Relaxed structures: P63/mmc Hf(10-11) on Cmcm Pd3S(110)

6 cells of Hf(10-11) on 4 of Pd3S(110), with [1-10-1] along [1-1-2]; the film is strained by +4.3% and +0.6% in the plane and −1.7% along its normal. The learned potential PET-MAD placed the film on the substrate, for up to three pairs of terminations. DFT then relaxed up to 6 Å on each side of the interface, with the rest of the substrate held and the rest of the film rigid, and the same atoms of each slab alone.

The interface (Hf60Pd72S24), relaxed in r2SCAN+rVV10:
156
Lattice="4.5546 6.2993 0 -13.6638 6.2993 0 0 0 38.4" pbc="T T F"
Pd -0.386 1.572 7.641
Pd -9.495 7.871 7.641
Pd -4.941 7.871 7.641
Pd -0.386 7.871 7.641
S -2.698 1.577 8.021
S -11.807 7.877 8.021
S -7.252 7.877 8.021
S -2.698 7.877 8.021
Pd -8.583 4.722 8.887
Pd -4.028 4.722 8.887
Pd 0.526 4.722 8.887
Pd -8.583 11.022 8.887
Pd -6.321 3.18 9.469
Pd -1.766 3.18 9.469
Pd -10.876 6.268 9.462
Pd -6.322 6.268 9.462
Pd -1.767 6.268 9.462
Pd 2.788 6.268 9.462
Pd -10.875 9.479 9.469
Pd -6.321 9.479 9.469
Pd 0.539 1.577 10.159
Pd -8.57 7.877 10.159
Pd -4.015 7.877 10.159
Pd 0.539 7.877 10.159
S -9.889 4.728 10.793
S -5.334 4.728 10.793
S -0.779 4.728 10.793
S -9.889 11.027 10.793
Pd -7.644 4.727 11.485
Pd -3.089 4.727 11.485
Pd 1.465 4.727 11.485
Pd -7.644 11.027 11.485
Pd -1.789 1.575 11.816
Pd -10.898 7.874 11.816
Pd -6.343 7.874 11.816
Pd -1.789 7.874 11.816
S 0.432 1.576 12.431
S -8.677 7.876 12.431
S -4.123 7.876 12.431
S 0.432 7.876 12.431
Pd -9.953 4.724 13.136
Pd -5.398 4.725 13.136
Pd -0.843 4.724 13.136
Pd -9.953 11.024 13.136
Pd -3.152 3.15 13.787
Pd 1.403 3.15 13.787
Pd -12.261 6.299 13.787
Pd -7.706 6.299 13.787
Pd -3.152 6.299 13.787
Pd 1.403 6.299 13.787
Pd -7.706 9.449 13.787
Pd -3.152 9.449 13.787
Pd -0.906 1.575 14.438
Pd -10.015 7.874 14.438
Pd -5.46 7.874 14.438
Pd -0.906 7.874 14.438
S 2.369 4.722 15.086
S -2.108 4.776 15.125
S -6.668 11.028 15.085
S -6.71 4.738 15.152
Pd -9.018 4.777 15.827
Pd -4.423 4.766 15.759
Pd 0.24 4.849 15.877
Pd -9.386 10.215 15.954
Pd 1.278 7.461 16.227
Pd -12.316 7.704 16.192
Pd -3.167 8.057 16.214
Pd -7.827 7.416 16.518
S -0.882 1.014 16.702
Pd -1.618 3.183 16.694
S -10.053 8.026 16.733
S -0.863 8.205 16.692
S -5.516 7.792 16.779
Pd -7.081 9.979 17.119
Pd -6.801 4.776 17.546
Pd -1.396 6.281 17.739
Pd -4.068 3.236 18.023
Pd 2.221 3.216 18.005
Pd -10.371 6.083 18.021
Pd -8.606 12.088 17.978
Pd -4.43 6.216 18.078
Pd -4.699 9.483 18.137
Pd 1.29 5.803 18.305
Pd -1.644 1.568 19.043
Pd -0.463 3.903 18.988
S -2.726 4.912 19.142
Pd -8.954 8.366 19.06
S 3.353 4.98 19.284
Pd -2.782 8.103 19.277
S -8.312 4.989 19.352
Pd -12.233 7.496 19.799
Pd -6.252 7.555 19.784
Pd -6.941 10.421 19.788
Pd -0.167 7.498 19.889
Pd -5.611 4.247 19.973
Hf -10.064 6.33 20.776
Hf -3.295 3.137 20.873
S 0.765 4.248 20.887
Hf -4.135 6.359 20.897
Hf -10.748 9.392 20.869
Hf -4.744 9.458 20.939
Hf 1.997 6.341 20.994
Hf -8.656 11.752 21.302
Hf -1.245 5.531 21.433
Hf -0.429 2.206 21.471
Hf -7.189 5.536 21.63
Hf -7.903 8.583 21.595
Hf -1.877 8.624 21.669
Hf -4.973 4.436 23.317
Hf -11.795 7.532 23.264
Hf 0.34 7.567 23.338
Hf -6.499 10.771 23.261
Hf 1.061 4.418 23.428
Hf -5.723 7.597 23.352
Hf -2.056 3.539 23.748
Hf -9.635 9.874 23.743
Hf 3.31 6.638 23.763
Hf -8.887 6.707 23.765
Hf -2.791 6.673 23.78
Hf -3.562 9.883 23.819
Hf 0.127 2.478 25.714
Hf -6.705 5.628 25.714
Hf -0.632 5.628 25.714
Hf -7.464 8.777 25.714
Hf -1.392 8.777 25.714
Hf -8.224 11.927 25.714
Hf -2.946 1.604 26.131
Hf -9.778 4.754 26.131
Hf -3.706 4.754 26.131
Hf 2.367 4.754 26.131
Hf -10.537 7.904 26.131
Hf -4.465 7.904 26.131
Hf -0.795 0.541 28.084
Hf -7.627 3.691 28.084
Hf -1.554 3.691 28.084
Hf -8.386 6.84 28.084
Hf -2.313 6.84 28.084
Hf -9.145 9.99 28.084
Hf -4.657 2.794 28.579
Hf 1.416 2.794 28.579
Hf -11.489 5.944 28.579
Hf -5.416 5.944 28.579
Hf 0.657 5.944 28.579
Hf -6.175 9.093 28.579
Hf -2.394 1.786 30.384
Hf -9.226 4.936 30.384
Hf -3.153 4.936 30.384
Hf 2.919 4.936 30.384
Hf -9.985 8.086 30.384
Hf -3.913 8.086 30.384
Hf 0.527 0.873 30.779
Hf -6.304 4.023 30.779
Hf -0.232 4.023 30.779
Hf -7.064 7.173 30.779
Hf -0.991 7.173 30.779
Hf -7.823 10.322 30.779

The strained slab of P63/mmc Hf(10-11) alone (Hf60), relaxed in r2SCAN+rVV10:
60
Lattice="4.5546 6.2993 0 -13.6638 6.2993 0 0 0 23.04" pbc="T T F"
Hf -3.279 3.229 6.655
Hf -10.111 6.378 6.655
Hf -4.038 6.379 6.655
Hf 2.035 6.378 6.655
Hf -10.87 9.528 6.655
Hf -4.797 9.528 6.655
Hf -0.35 2.298 7.069
Hf -7.182 5.448 7.069
Hf -1.109 5.448 7.069
Hf -7.941 8.597 7.069
Hf -1.868 8.597 7.069
Hf -8.7 11.747 7.069
Hf -4.951 4.467 8.905
Hf 1.122 4.467 8.905
Hf -11.783 7.617 8.905
Hf -5.71 7.617 8.905
Hf 0.363 7.617 8.905
Hf -6.469 10.767 8.905
Hf -1.98 3.563 9.349
Hf -8.812 6.713 9.349
Hf -2.74 6.713 9.349
Hf 3.334 6.713 9.349
Hf -9.571 9.862 9.349
Hf -3.499 9.862 9.349
Hf 0.129 2.49 11.306
Hf -6.703 5.64 11.306
Hf -0.63 5.64 11.306
Hf -7.462 8.79 11.306
Hf -1.389 8.79 11.306
Hf -8.221 11.939 11.306
Hf -2.944 1.617 11.723
Hf -9.776 4.767 11.723
Hf -3.703 4.767 11.723
Hf 2.37 4.767 11.723
Hf -10.535 7.916 11.723
Hf -4.462 7.916 11.723
Hf -0.792 0.553 13.677
Hf -7.624 3.703 13.677
Hf -1.551 3.703 13.677
Hf -8.383 6.853 13.677
Hf -2.31 6.853 13.677
Hf -9.142 10.002 13.677
Hf -4.654 2.807 14.171
Hf 1.418 2.807 14.171
Hf -11.486 5.956 14.171
Hf -5.414 5.956 14.171
Hf 0.659 5.956 14.171
Hf -6.173 9.106 14.171
Hf -2.392 1.799 15.976
Hf -9.224 4.949 15.976
Hf -3.151 4.949 15.976
Hf 2.922 4.949 15.976
Hf -9.983 8.098 15.976
Hf -3.91 8.098 15.976
Hf 0.53 0.886 16.371
Hf -6.302 4.035 16.371
Hf -0.229 4.036 16.371
Hf -7.061 7.185 16.371
Hf -0.988 7.185 16.371
Hf -7.82 10.335 16.371

The interface (Hf60Pd72S24), relaxed in r2SCAN+rVV10:
156
Lattice="4.5546 6.2993 0 -13.6638 6.2993 0 0 0 38.4" pbc="T T F"
S -1.406 1.577 7.586
S -10.516 7.877 7.586
S -5.961 7.877 7.586
S -1.406 7.877 7.586
Pd -7.086 4.716 8.344
Pd -2.531 4.716 8.344
Pd 2.023 4.716 8.344
Pd -7.086 11.015 8.344
Pd -4.848 3.124 8.89
Pd -0.294 3.124 8.89
Pd -9.402 6.319 8.88
Pd -4.848 6.319 8.88
Pd -0.293 6.319 8.88
Pd 4.261 6.319 8.88
Pd -9.403 9.423 8.89
Pd -4.848 9.423 8.89
Pd -2.64 1.57 9.496
Pd -11.749 7.869 9.496
Pd -7.194 7.869 9.496
Pd -2.64 7.869 9.496
S -8.462 4.725 10.191
S -3.907 4.725 10.191
S 0.647 4.725 10.191
S -8.462 11.024 10.191
Pd -6.224 4.731 10.915
Pd -1.67 4.731 10.915
Pd 2.885 4.731 10.915
Pd -6.224 11.031 10.915
Pd -0.415 1.57 11.24
Pd -9.524 7.869 11.24
Pd -4.97 7.869 11.24
Pd -0.415 7.869 11.24
S -2.738 1.576 11.853
S -11.847 7.876 11.853
S -7.292 7.876 11.853
S -2.737 7.876 11.853
Pd -8.548 4.722 12.539
Pd -3.993 4.722 12.539
Pd 0.561 4.722 12.539
Pd -8.548 11.022 12.539
Pd -6.304 3.15 13.216
Pd -1.749 3.15 13.216
Pd -10.858 6.299 13.216
Pd -6.304 6.299 13.216
Pd -1.749 6.299 13.216
Pd 2.805 6.299 13.216
Pd -10.858 9.449 13.216
Pd -6.304 9.449 13.216
Pd 0.497 1.575 13.867
Pd -8.612 7.874 13.867
Pd -4.058 7.874 13.867
Pd 0.497 7.874 13.867
S -9.862 4.729 14.529
S -0.734 4.728 14.473
S -9.805 10.983 14.486
S -5.354 4.752 14.616
Pd 1.495 4.837 15.145
Pd -7.657 4.772 15.227
Pd -3.124 4.802 15.177
Pd -7.529 10.993 15.251
Pd -1.799 1.62 15.563
Pd -10.91 7.656 15.563
Pd -1.809 8.024 15.584
Pd -6.345 7.627 15.746
S 0.484 1.405 16.14
S 0.388 7.815 16.148
S -4.101 8.243 16.152
S -8.613 7.65 16.281
Pd -0.873 4.829 16.743
Pd -9.879 10.946 16.763
Pd -5.223 10.118 16.873
Pd -5.583 5.007 17.018
Pd 1.321 3.217 17.226
Pd -3.48 3.257 17.396
Pd -3.325 6.523 17.374
Pd 1.442 6.33 17.515
Pd -7.701 9.366 17.592
Pd -11.37 5.884 17.671
Pd -8.271 5.902 17.789
Pd -2.746 9.222 18.001
Pd -10.082 8.366 18.052
Pd -1.236 2.074 18.333
S -2.262 4.917 18.562
S 3.484 5.914 18.606
Pd -6.518 7.509 19.122
Pd -0.692 7.547 19.224
Pd 0.119 4.425 19.341
S -6.164 4.604 19.284
Pd -12.559 7.768 19.319
S -7.529 10.812 19.481
Pd -4.788 9.934 19.773
Pd -3.914 6.937 19.926
Pd -10.027 6.637 19.98
Pd -10.976 10.009 19.988
Pd -3.327 3.303 20.123
Pd 1.831 6.799 20.211
Hf -8.621 8.816 20.633
Hf -2.511 8.883 20.828
Hf -7.81 5.725 20.884
Hf -9.332 12.052 20.949
Hf -0.979 2.523 21.039
Hf -1.784 5.655 20.963
Hf -4.898 4.869 21.562
Hf -5.675 8.028 21.566
Hf -11.699 8.023 21.698
Hf -6.386 11.149 21.687
Hf 1.108 4.831 21.791
Hf 0.246 7.922 21.86
Hf -9.473 6.968 23.334
Hf -3.461 6.976 23.31
Hf -10.228 10.098 23.349
Hf -4.211 10.085 23.349
Hf -2.747 3.796 23.386
Hf 2.629 6.925 23.411
Hf -6.542 6.08 23.832
Hf -7.342 9.215 23.786
Hf 0.203 2.879 23.896
Hf -5.875 2.985 23.853
Hf -0.582 6.005 23.925
Hf -12.642 6.066 23.862
Hf -3.666 1.846 25.77
Hf -10.498 4.995 25.77
Hf -4.426 4.996 25.77
Hf 1.647 4.996 25.77
Hf -11.257 8.145 25.77
Hf -5.185 8.145 25.77
Hf -0.667 0.972 26.187
Hf -7.499 4.122 26.187
Hf -1.426 4.122 26.187
Hf -8.258 7.272 26.187
Hf -2.185 7.272 26.187
Hf -9.017 10.421 26.187
Hf -5.347 3.058 28.14
Hf 0.726 3.059 28.14
Hf -12.179 6.208 28.14
Hf -6.106 6.208 28.14
Hf -0.033 6.208 28.14
Hf -6.865 9.358 28.14
Hf -2.377 2.162 28.634
Hf -9.209 5.312 28.634
Hf -3.136 5.312 28.634
Hf 2.936 5.312 28.634
Hf -9.968 8.461 28.634
Hf -3.896 8.461 28.634
Hf -0.115 1.154 30.44
Hf -6.946 4.304 30.44
Hf -0.874 4.304 30.44
Hf -7.706 7.454 30.44
Hf -1.633 7.454 30.44
Hf -8.465 10.603 30.44
Hf -4.025 3.391 30.835
Hf 2.048 3.391 30.835
Hf -10.857 6.541 30.835
Hf -4.784 6.541 30.835
Hf 1.289 6.541 30.835
Hf -5.543 9.69 30.835

The interface (Hf60Pd72S24), relaxed in r2SCAN+rVV10:
156
Lattice="4.5546 6.2993 0 -13.6638 6.2993 0 0 0 38.4" pbc="T T F"
Pd -6.398 4.106 7.655
Pd -1.843 4.106 7.655
Pd 2.712 4.106 7.655
Pd -6.398 10.405 7.655
Pd 0.256 1.739 7.866
Pd -8.854 8.038 7.866
Pd -4.299 8.038 7.866
Pd 0.256 8.038 7.866
S -2.038 1.783 7.969
S -11.148 8.083 7.969
S -6.593 8.083 7.969
S -2.038 8.083 7.969
Pd -8.606 4.521 9.155
Pd -4.052 4.521 9.155
Pd 0.503 4.521 9.155
Pd -8.606 10.82 9.155
Pd -10.839 6.282 9.507
Pd -6.284 6.282 9.507
Pd -1.73 6.282 9.507
Pd 2.825 6.282 9.507
Pd -6.304 2.934 10.013
Pd -1.75 2.934 10.013
Pd -10.859 9.233 10.013
Pd -6.304 9.233 10.013
Pd 0.544 1.288 10.5
Pd -8.565 7.587 10.5
Pd -4.01 7.587 10.5
Pd 0.544 7.587 10.5
S -9.952 4.754 11.052
S -5.397 4.754 11.052
S -0.843 4.754 11.052
S -9.952 11.053 11.052
Pd -7.668 4.874 11.717
Pd -3.114 4.874 11.717
Pd 1.441 4.874 11.717
Pd -7.668 11.173 11.717
Pd -1.786 1.366 12.143
Pd -10.895 7.665 12.143
Pd -6.341 7.665 12.143
Pd -1.786 7.665 12.143
S 0.421 1.575 12.742
S -8.688 7.874 12.742
S -4.133 7.874 12.742
S 0.421 7.874 12.742
Pd -9.953 4.724 13.441
Pd -5.398 4.725 13.441
Pd -0.843 4.724 13.441
Pd -9.953 11.024 13.441
Pd -3.152 3.15 14.092
Pd 1.403 3.15 14.092
Pd -12.261 6.299 14.092
Pd -7.706 6.299 14.092
Pd -3.152 6.299 14.092
Pd 1.403 6.299 14.092
Pd -7.706 9.449 14.092
Pd -3.152 9.449 14.092
Pd -10.029 7.88 14.699
Pd -5.472 7.888 14.746
Pd -0.943 1.552 14.766
Pd -0.877 7.875 14.788
S -6.651 4.717 15.345
S -2.148 4.72 15.416
S -6.717 10.996 15.395
S 2.311 4.739 15.545
Pd -9.05 4.44 16.101
Pd -9.095 11.054 16.103
Pd -4.373 4.804 16.153
Pd 0.07 4.721 16.25
Pd -7.782 7.891 16.421
Pd 1.272 1.815 16.496
Pd -3.267 7.859 16.455
Pd 1.319 7.393 16.881
S -10.197 7.809 16.92
S -1.005 1.716 17.053
S -0.985 7.648 17.074
S -5.539 7.734 17.069
Pd -6.741 4.817 17.604
Pd -2.185 3.664 17.661
Pd -6.841 10.865 17.694
Pd 2.223 4.895 18.13
Pd -9.258 6.212 18.17
Pd 0.102 0.166 18.35
Pd -9.298 9.338 18.268
Pd -4.74 3.131 18.399
Pd -4.842 9.309 18.625
Pd -4.638 6.276 18.68
Pd -0.957 5.786 18.905
Pd 0.152 2.956 18.961
Pd -2.456 8.11 19.063
Pd -7.106 7.635 19.245
S -7.944 4.79 19.469
Pd 1.285 7.483 19.63
S -8.144 10.928 19.556
Pd -11.125 7.512 19.749
S -4.145 4.484 20.276
S 2.142 4.36 20.426
Hf -1.929 3.35 20.576
Hf 3.424 6.48 20.723
Hf -9.006 6.416 20.98
Hf -2.814 6.485 20.958
Hf -9.49 9.406 21.021
Hf -6.011 5.823 21.23
Hf -0.632 8.661 21.205
Hf -3.618 9.431 21.171
Hf 0.153 5.601 21.279
Hf -6.529 8.882 21.4
Hf 0.924 2.41 21.529
Hf -11.947 5.684 21.619
Hf -2.927 1.461 23.118
Hf -3.756 4.547 23.169
Hf 2.369 4.599 23.259
Hf -9.735 4.53 23.365
Hf -4.521 7.637 23.352
Hf -10.58 7.733 23.376
Hf -0.804 3.738 23.625
Hf -0.044 0.552 23.727
Hf -6.762 3.733 23.7
Hf -7.569 6.909 23.7
Hf -1.482 6.871 23.672
Hf -8.322 10.01 23.773
Hf -4.67 2.647 25.659
Hf 1.402 2.647 25.659
Hf -11.502 5.797 25.659
Hf -5.43 5.797 25.659
Hf 0.643 5.797 25.659
Hf -6.189 8.946 25.659
Hf -1.671 1.773 26.075
Hf -8.503 4.923 26.075
Hf -2.43 4.923 26.075
Hf -9.262 8.073 26.075
Hf -3.189 8.073 26.075
Hf -10.021 11.222 26.075
Hf 0.481 0.71 28.029
Hf -6.351 3.86 28.029
Hf -0.278 3.86 28.029
Hf -7.11 7.009 28.029
Hf -1.037 7.009 28.029
Hf -7.869 10.159 28.029
Hf -3.381 2.963 28.523
Hf -10.213 6.113 28.523
Hf -4.141 6.113 28.523
Hf 1.932 6.113 28.523
Hf -10.972 9.262 28.523
Hf -4.9 9.262 28.523
Hf -1.119 1.955 30.329
Hf -7.951 5.105 30.329
Hf -1.878 5.105 30.329
Hf -8.71 8.255 30.329
Hf -2.637 8.255 30.329
Hf -9.469 11.404 30.329
Hf -5.029 4.192 30.724
Hf 1.044 4.192 30.724
Hf -11.861 7.342 30.724
Hf -5.788 7.342 30.724
Hf 0.285 7.342 30.724
Hf -6.547 10.491 30.724
